Relaxed structures from a DFT study of a free-standing (111) film of 3 cation layers cut from polar orthorhombic (Pca21) HfO2; polar axis c, bare

They can include metastable forms, forms that only their symmetry keeps from distorting, and reference structures, such as a clean host or a free molecule. Many lattices were held, and may come from another functional. Learned potentials proposed many of the starting structures, and made any amorphous part.

A film (12 Hf and 24 O atoms), relaxed in r2SCAN+rVV10:
36
Lattice="7.1084 0 0 3.5377 6.319 0 0 0 22" pbc="T T F"
O 1.022 0.006 7.014
O 8.663 5.715 7.104
O 3.534 2.42 7.186
O 6.888 2.524 7.623
Hf 3.43 4.956 7.943
Hf 5.115 1.368 7.988
Hf 1.789 1.603 7.954
Hf 7.213 4.555 8.19
O 3.337 0.252 8.668
O 8.975 3.664 8.742
O 5.183 4.336 8.762
O 6.443 0.128 9.176
O 4.637 1.996 9.886
O 1.582 1.426 9.992
O 7.211 4.588 10.26
Hf 3.457 0.454 10.803
Hf 5.343 3.667 10.857
O 3.369 4.462 10.878
Hf 8.783 3.341 11.016
Hf 7.157 0.286 11.139
O 6.892 2.307 11.546
O 5.422 5.706 11.659
O 5.168 0.072 11.79
O 2.904 2.017 12.064
O 5.049 3.435 12.864
O 8.205 4.022 12.853
O 7.204 0.298 13.259
Hf 8.872 5.777 13.79
O 3.325 0.098 13.889
Hf 6.981 2.521 13.892
Hf 5.174 5.196 13.879
Hf 3.428 2.261 14.02
O 3.283 4.426 14.533
O 5.287 1.432 14.579
O 1.6 2.053 14.747
O 6.355 4.043 14.986

A film (12 Hf and 24 O atoms), relaxed in r2SCAN+rVV10:
36
Lattice="7.1084 0 0 3.5377 6.319 0 0 0 22.1" pbc="T T F"
O 8.735 5.172 6.999
O 4.657 6.188 7.205
O 3.477 2.519 7.286
O 7.016 2.475 7.649
Hf 1.803 1.543 8.028
Hf 3.332 4.9 7.986
Hf 7.291 4.507 8.243
Hf 5.11 1.809 8.279
O 3.507 0.277 8.669
O 5.218 3.97 8.735
O 8.965 3.597 8.997
O 6.301 0.165 9.187
O 1.577 1.297 10.053
O 4.502 2.052 10.153
O 7.158 4.632 10.347
Hf 3.429 0.406 10.859
Hf 5.345 3.718 11.008
O 3.357 4.491 10.953
Hf 8.759 3.298 11.117
Hf 7.098 0.267 11.194
O 6.868 2.311 11.542
O 5.389 5.707 11.792
O 5.129 0.078 11.892
O 2.815 1.989 12.187
O 8.135 4.024 12.943
O 5.03 3.411 12.978
O 7.169 0.321 13.331
Hf 8.839 5.783 13.877
O 3.284 0.094 14.028
Hf 6.95 2.525 14.018
Hf 5.131 5.2 13.981
Hf 3.384 2.237 14.122
O 3.24 4.435 14.605
O 5.256 1.423 14.685
O 1.564 2.066 14.881
O 6.298 4.037 15.101

A film (12 Hf and 24 O atoms), relaxed in r2SCAN+rVV10:
36
Lattice="7.1084 0 0 3.5377 6.319 0 0 0 22.1" pbc="T T F"
O 4.509 6.063 6.989
O 3.831 2.737 7.219
O 8.646 5.632 7.328
O 6.756 2.509 7.676
Hf 3.442 4.628 7.927
Hf 4.983 1.349 8.064
Hf 1.236 1.262 8.243
Hf 7.178 4.518 8.304
O 3.213 0.286 8.703
O 8.889 3.457 8.815
O 5.168 4.397 8.991
O 6.727 0.26 9.143
O 4.637 1.944 9.979
O 1.583 1.364 10.261
O 7.244 4.617 10.363
Hf 3.427 0.441 10.901
O 3.318 4.468 10.943
Hf 5.329 3.651 10.982
Hf 8.765 3.309 11.134
Hf 7.14 0.245 11.266
O 6.852 2.308 11.632
O 5.416 5.658 11.805
O 5.153 0.07 11.897
O 2.941 2.025 12.189
O 5.027 3.43 12.999
O 8.186 4.01 12.964
O 7.197 0.299 13.367
Hf 8.855 5.772 13.9
O 3.315 0.093 14.02
Hf 6.968 2.519 14.013
Hf 5.163 5.193 14.006
Hf 3.425 2.256 14.146
O 5.283 1.421 14.699
O 3.263 4.432 14.652
O 1.587 2.049 14.861
O 6.346 4.036 15.111
